Relaxed structures from a DFT study of CH3CH2CH2 adsorbed on Si-terminated CoSi2(111)

They can include metastable forms and reference structures, such as a clean host or a free molecule. Learned potentials proposed many of the starting structures, and made any amorphous part.

A slab (C3Co36H7Si72), relaxed in rev-vdW-DF2 with the first 54 atoms held:
118
Lattice="11.3475 0 0 -5.6737 9.8272 0 0 0 27.5" pbc="T T F"
Si 0 2.184 6
Si 3.783 2.184 6
Si 7.565 2.184 6
Si -1.891 5.46 6
Si 1.891 5.46 6
Si 5.674 5.46 6
Si -3.782 8.735 6
Si 0 8.735 6
Si 3.783 8.735 6
Co 1.891 1.092 6.772
Co 5.674 1.092 6.772
Co 9.456 1.092 6.772
Co 0 4.368 6.772
Co 3.783 4.368 6.772
Co 7.565 4.368 6.772
Co -1.891 7.643 6.772
Co 1.891 7.643 6.772
Co 5.674 7.643 6.772
Si 0 0 7.544
Si 3.783 0 7.544
Si 7.565 0 7.544
Si -1.891 3.276 7.544
Si 1.891 3.276 7.544
Si 5.674 3.276 7.544
Si -3.783 6.552 7.544
Si 0 6.552 7.544
Si 3.783 6.552 7.544
Si 1.891 1.092 9.088
Si 5.674 1.092 9.088
Si 9.456 1.092 9.088
Si 0 4.368 9.088
Si 3.783 4.368 9.088
Si 7.565 4.368 9.088
Si -1.891 7.643 9.088
Si 1.891 7.643 9.088
Si 5.674 7.643 9.088
Co 0 0 9.861
Co 3.783 0 9.861
Co 7.565 0 9.861
Co -1.891 3.276 9.861
Co 1.891 3.276 9.861
Co 5.674 3.276 9.861
Co -3.783 6.552 9.861
Co 0 6.552 9.861
Co 3.783 6.552 9.861
Si 0 2.184 10.633
Si 3.783 2.184 10.633
Si 7.565 2.184 10.633
Si -1.891 5.46 10.633
Si 1.891 5.46 10.633
Si 5.674 5.46 10.633
Si -3.782 8.735 10.633
Si 0 8.735 10.633
Si 3.783 8.735 10.633
Si -1.859 3.257 12.192
Si 1.923 3.258 12.193
Si 5.706 3.257 12.193
Si -3.75 6.53 12.192
Si 0.031 6.535 12.177
Si 3.815 6.532 12.194
Si -5.64 9.807 12.186
Si -1.857 9.809 12.192
Si 1.924 9.81 12.193
Co 0.029 2.159 12.928
Co 3.812 2.169 12.945
Co 7.594 2.169 12.945
Co 5.703 5.441 12.947
Co -3.757 8.72 12.927
Co 3.818 8.721 12.929
Co -1.863 5.441 12.95
Co 1.921 5.443 12.95
Co 0.031 8.722 12.951
Si 1.916 1.076 13.706
Si 5.697 1.08 13.711
Si 9.48 1.077 13.707
Si 0.024 4.35 13.681
Si 3.806 4.355 13.714
Si 7.59 4.355 13.715
Si -1.869 7.631 13.683
Si 1.918 7.631 13.684
Si 5.699 7.63 13.707
Si 0.025 2.151 15.237
Si -3.769 8.727 15.239
Si 3.821 8.727 15.238
Si 3.804 2.172 15.262
Si 7.593 2.171 15.262
Si 5.699 5.449 15.264
Si -1.853 5.454 15.285
Si 1.902 5.454 15.286
Si 0.025 8.712 15.286
Co 1.91 1.074 16.011
Co 5.697 1.085 16.014
Co 9.484 1.075 16.014
Co 0.022 4.328 15.955
Co 3.803 4.358 16.019
Co 7.589 4.357 16.022
Co -1.883 7.642 15.959
Co 1.93 7.643 15.961
Co 5.697 7.636 16.013
Si -1.866 3.258 16.665
Si 1.901 3.257 16.664
Si 5.69 3.269 16.685
Si -3.763 6.553 16.67
Si 3.8 6.554 16.669
Si -5.656 9.816 16.7
Si -1.88 9.815 16.663
Si 1.916 9.815 16.662
Si 0.018 6.539 16.763
C 0.029 6.424 18.677
H -0.859 5.823 18.946
H 0.918 5.82 18.936
H -0.847 8.347 19.144
H 0.918 8.342 19.14
C 0.035 7.751 19.436
C 0.037 7.546 20.951
H -0.854 6.985 21.274
H 0.924 6.979 21.273
H 0.04 8.51 21.481

A slab (C3Co36H7Si72), relaxed in rev-vdW-DF2 with the first 54 atoms held:
118
Lattice="11.3475 0 0 -5.6737 9.8272 0 0 0 27.5" pbc="T T F"
Si 0 2.184 6
Si 3.783 2.184 6
Si 7.565 2.184 6
Si -1.891 5.46 6
Si 1.891 5.46 6
Si 5.674 5.46 6
Si -3.782 8.735 6
Si 0 8.735 6
Si 3.783 8.735 6
Co 1.891 1.092 6.772
Co 5.674 1.092 6.772
Co 9.456 1.092 6.772
Co 0 4.368 6.772
Co 3.783 4.368 6.772
Co 7.565 4.368 6.772
Co -1.891 7.643 6.772
Co 1.891 7.643 6.772
Co 5.674 7.643 6.772
Si 0 0 7.544
Si 3.783 0 7.544
Si 7.565 0 7.544
Si -1.891 3.276 7.544
Si 1.891 3.276 7.544
Si 5.674 3.276 7.544
Si -3.783 6.552 7.544
Si 0 6.552 7.544
Si 3.783 6.552 7.544
Si 1.891 1.092 9.088
Si 5.674 1.092 9.088
Si 9.456 1.092 9.088
Si 0 4.368 9.088
Si 3.783 4.368 9.088
Si 7.565 4.368 9.088
Si -1.891 7.643 9.088
Si 1.891 7.643 9.088
Si 5.674 7.643 9.088
Co 0 0 9.861
Co 3.783 0 9.861
Co 7.565 0 9.861
Co -1.891 3.276 9.861
Co 1.891 3.276 9.861
Co 5.674 3.276 9.861
Co -3.783 6.552 9.861
Co 0 6.552 9.861
Co 3.783 6.552 9.861
Si 0 2.184 10.633
Si 3.783 2.184 10.633
Si 7.565 2.184 10.633
Si -1.891 5.46 10.633
Si 1.891 5.46 10.633
Si 5.674 5.46 10.633
Si -3.782 8.735 10.633
Si 0 8.735 10.633
Si 3.783 8.735 10.633
Si -1.859 3.258 12.193
Si 1.923 3.255 12.186
Si 5.708 3.257 12.192
Si -3.751 6.533 12.192
Si 0.032 6.533 12.193
Si 3.814 6.534 12.193
Si -5.642 9.807 12.193
Si -1.859 9.805 12.192
Si 1.922 9.81 12.177
Co 0.034 2.17 12.93
Co 3.807 2.168 12.927
Co -1.863 5.445 12.945
Co 1.92 5.434 12.928
Co 5.703 5.444 12.945
Co -3.754 8.716 12.946
Co 0.028 8.716 12.95
Co 7.596 2.17 12.952
Co 3.812 8.719 12.951
Si 1.915 1.078 13.707
Si 5.695 1.079 13.683
Si 9.483 1.079 13.687
Si 0.023 4.353 13.707
Si 3.806 4.352 13.706
Si 7.588 4.356 13.711
Si -1.867 7.631 13.715
Si 1.915 7.625 13.682
Si 5.697 7.63 13.712
Si 0.035 2.175 15.239
Si 3.794 2.176 15.238
Si 1.915 5.427 15.237
Si 7.587 2.16 15.286
Si -1.864 5.449 15.261
Si 5.694 5.446 15.262
Si -3.757 8.723 15.262
Si 0.04 8.731 15.285
Si 3.792 8.727 15.286
Co 1.913 1.085 16.012
Co 5.681 1.091 15.959
Co 9.49 1.09 15.966
Co 3.799 4.349 16.011
Co 0.026 4.351 16.014
Co 7.586 4.362 16.015
Co -1.867 7.634 16.022
Co 1.912 7.604 15.957
Co 5.694 7.632 16.017
Si 3.799 0.003 16.668
Si -1.869 3.269 16.654
Si 1.907 3.265 16.701
Si 5.682 3.262 16.666
Si -3.766 6.547 16.685
Si 0.024 6.534 16.667
Si 3.792 6.533 16.664
Si -5.654 9.825 16.661
Si 1.912 9.813 16.771
C 1.827 9.69 18.689
H 7.348 2.039 18.858
H 0.842 9.229 18.875
H 2.587 8.949 18.991
H 9.814 1.385 19.118
C 7.672 1.178 19.47
C 9.101 1.4 19.958
H 6.99 1.164 20.337
H 9.206 2.369 20.467
H 9.402 0.609 20.663

A slab (C3Co36H7Si72), relaxed in rev-vdW-DF2 with the first 54 atoms held:
118
Lattice="11.3475 0 0 -5.6737 9.8272 0 0 0 27.5" pbc="T T F"
Si 0 2.184 6
Si 3.783 2.184 6
Si 7.565 2.184 6
Si -1.891 5.46 6
Si 1.891 5.46 6
Si 5.674 5.46 6
Si -3.782 8.735 6
Si 0 8.735 6
Si 3.783 8.735 6
Co 1.891 1.092 6.772
Co 5.674 1.092 6.772
Co 9.456 1.092 6.772
Co 0 4.368 6.772
Co 3.783 4.368 6.772
Co 7.565 4.368 6.772
Co -1.891 7.643 6.772
Co 1.891 7.643 6.772
Co 5.674 7.643 6.772
Si 0 0 7.544
Si 3.783 0 7.544
Si 7.565 0 7.544
Si -1.891 3.276 7.544
Si 1.891 3.276 7.544
Si 5.674 3.276 7.544
Si -3.783 6.552 7.544
Si 0 6.552 7.544
Si 3.783 6.552 7.544
Si 1.891 1.092 9.088
Si 5.674 1.092 9.088
Si 9.456 1.092 9.088
Si 0 4.368 9.088
Si 3.783 4.368 9.088
Si 7.565 4.368 9.088
Si -1.891 7.643 9.088
Si 1.891 7.643 9.088
Si 5.674 7.643 9.088
Co 0 0 9.861
Co 3.783 0 9.861
Co 7.565 0 9.861
Co -1.891 3.276 9.861
Co 1.891 3.276 9.861
Co 5.674 3.276 9.861
Co -3.783 6.552 9.861
Co 0 6.552 9.861
Co 3.783 6.552 9.861
Si 0 2.184 10.633
Si 3.783 2.184 10.633
Si 7.565 2.184 10.633
Si -1.891 5.46 10.633
Si 1.891 5.46 10.633
Si 5.674 5.46 10.633
Si -3.782 8.735 10.633
Si 0 8.735 10.633
Si 3.783 8.735 10.633
Si 3.817 -0.001 12.195
Si -1.861 3.261 12.186
Si 1.927 3.264 12.184
Si 5.702 3.26 12.192
Si 0.044 6.531 12.195
Si 3.808 6.531 12.193
Si 7.574 6.523 12.192
Si -5.642 9.807 12.186
Si 1.921 9.81 12.188
Co 0.031 2.167 12.931
Co 7.594 2.169 12.93
Co -1.87 5.45 12.921
Co -3.752 8.711 12.921
Co 0.031 8.721 12.939
Co 3.809 8.72 12.931
Co 3.813 2.192 12.968
Co 1.936 5.437 12.969
Co 5.676 5.432 12.963
Si 1.915 1.077 13.683
Si 5.697 1.082 13.71
Si 9.474 1.077 13.696
Si 0.019 4.354 13.68
Si 7.585 4.354 13.705
Si -1.867 7.631 13.701
Si 1.917 7.629 13.716
Si 5.695 7.63 13.704
Si 3.804 4.356 13.801
Si -0.017 2.151 15.237
Si 7.594 2.169 15.236
Si -1.873 5.452 15.23
Si -3.754 8.725 15.228
Si 3.805 8.734 15.236
Si 3.787 2.19 15.288
Si 1.915 5.421 15.285
Si 5.683 5.442 15.28
Si 0.027 8.723 15.255
Co 1.893 1.08 15.966
Co 5.685 1.081 16.011
Co 9.457 1.07 16.008
Co 0 4.342 15.961
Co 7.595 4.368 16.006
Co -1.871 7.631 16.007
Co 1.908 7.619 16.023
Co 5.714 7.64 16.005
Co 3.822 4.371 16.201
Si 1.826 3.224 16.712
Si 5.782 3.235 16.671
Si -1.879 3.262 16.68
Si 0 6.528 16.667
Si -3.753 6.551 16.686
Si 3.825 6.648 16.666
Si -5.661 9.82 16.675
Si -1.897 9.813 16.657
Si 1.896 9.812 16.698
H 3.724 4.402 18.043
C 2.75 3.83 18.279
H 2.121 4.627 18.714
H 3.675 1.937 18.789
H 1.211 1.705 19.263
C 3.123 2.748 19.296
C 1.889 2.178 19.992
H 3.817 3.173 20.042
H 1.327 2.968 20.514
H 2.172 1.415 20.733

A slab (C3Co36H7Si72), relaxed in rev-vdW-DF2 with the first 54 atoms held:
118
Lattice="11.3475 0 0 -5.6737 9.8272 0 0 0 27.5" pbc="T T F"
Si 0 2.184 6
Si 3.783 2.184 6
Si 7.565 2.184 6
Si -1.891 5.46 6
Si 1.891 5.46 6
Si 5.674 5.46 6
Si -3.782 8.735 6
Si 0 8.735 6
Si 3.783 8.735 6
Co 1.891 1.092 6.772
Co 5.674 1.092 6.772
Co 9.456 1.092 6.772
Co 0 4.368 6.772
Co 3.783 4.368 6.772
Co 7.565 4.368 6.772
Co -1.891 7.643 6.772
Co 1.891 7.643 6.772
Co 5.674 7.643 6.772
Si 0 0 7.544
Si 3.783 0 7.544
Si 7.565 0 7.544
Si -1.891 3.276 7.544
Si 1.891 3.276 7.544
Si 5.674 3.276 7.544
Si -3.783 6.552 7.544
Si 0 6.552 7.544
Si 3.783 6.552 7.544
Si 1.891 1.092 9.088
Si 5.674 1.092 9.088
Si 9.456 1.092 9.088
Si 0 4.368 9.088
Si 3.783 4.368 9.088
Si 7.565 4.368 9.088
Si -1.891 7.643 9.088
Si 1.891 7.643 9.088
Si 5.674 7.643 9.088
Co 0 0 9.861
Co 3.783 0 9.861
Co 7.565 0 9.861
Co -1.891 3.276 9.861
Co 1.891 3.276 9.861
Co 5.674 3.276 9.861
Co -3.783 6.552 9.861
Co 0 6.552 9.861
Co 3.783 6.552 9.861
Si 0 2.184 10.633
Si 3.783 2.184 10.633
Si 7.565 2.184 10.633
Si -1.891 5.46 10.633
Si 1.891 5.46 10.633
Si 5.674 5.46 10.633
Si -3.782 8.735 10.633
Si 0 8.735 10.633
Si 3.783 8.735 10.633
Si -1.858 3.255 12.193
Si 1.923 3.26 12.177
Si 5.705 3.256 12.194
Si -3.751 6.53 12.187
Si 0.034 6.533 12.193
Si 3.815 6.533 12.192
Si -5.64 9.811 12.192
Si -1.86 9.812 12.193
Si 1.922 9.81 12.192
Co 0.029 2.167 12.95
Co 7.593 2.166 12.946
Co -1.866 5.444 12.928
Co 5.707 5.443 12.93
Co -3.753 8.71 12.928
Co 0.027 8.721 12.944
Co 3.811 8.723 12.941
Co 3.812 2.169 12.952
Co 1.923 5.445 12.952
Si 1.915 1.075 13.678
Si 5.696 1.08 13.714
Si 9.482 1.081 13.713
Si 0.022 4.355 13.689
Si 3.807 4.355 13.695
Si 7.59 4.354 13.709
Si -1.867 7.627 13.705
Si 1.915 7.633 13.705
Si 5.697 7.628 13.701
Si 5.704 5.443 15.239
Si -1.879 5.451 15.24
Si -3.757 8.701 15.236
Si 0.044 2.184 15.286
Si 3.791 2.18 15.29
Si 7.589 2.174 15.264
Si 1.912 5.44 15.288
Si 0.02 8.725 15.26
Si 3.809 8.727 15.255
Co 1.915 1.052 15.948
Co 5.696 1.084 16.019
Co 9.483 1.086 16.018
Co 0.008 4.37 15.97
Co 3.806 4.363 15.981
Co 7.585 4.361 16.015
Co -1.874 7.625 16.011
Co 1.913 7.643 16.005
Co 5.7 7.622 16.004
Si 3.808 6.546 16.646
Si -5.653 9.802 16.648
Si -1.874 3.279 16.671
Si 5.687 3.28 16.675
Si -3.767 6.54 16.698
Si 0.012 6.544 16.667
Si -1.879 9.808 16.663
Si 1.911 9.823 16.684
Si 1.893 3.271 16.799
C 1.798 2.942 18.701
H 1.154 2.05 18.776
H 2.26 5.799 18.803
H 2.814 2.627 19.003
H 0.268 4.364 19.273
C 1.265 4.044 19.624
C 2.18 5.254 19.757
H 3.198 4.956 20.055
H 1.798 5.963 20.506
H 1.109 3.593 20.62
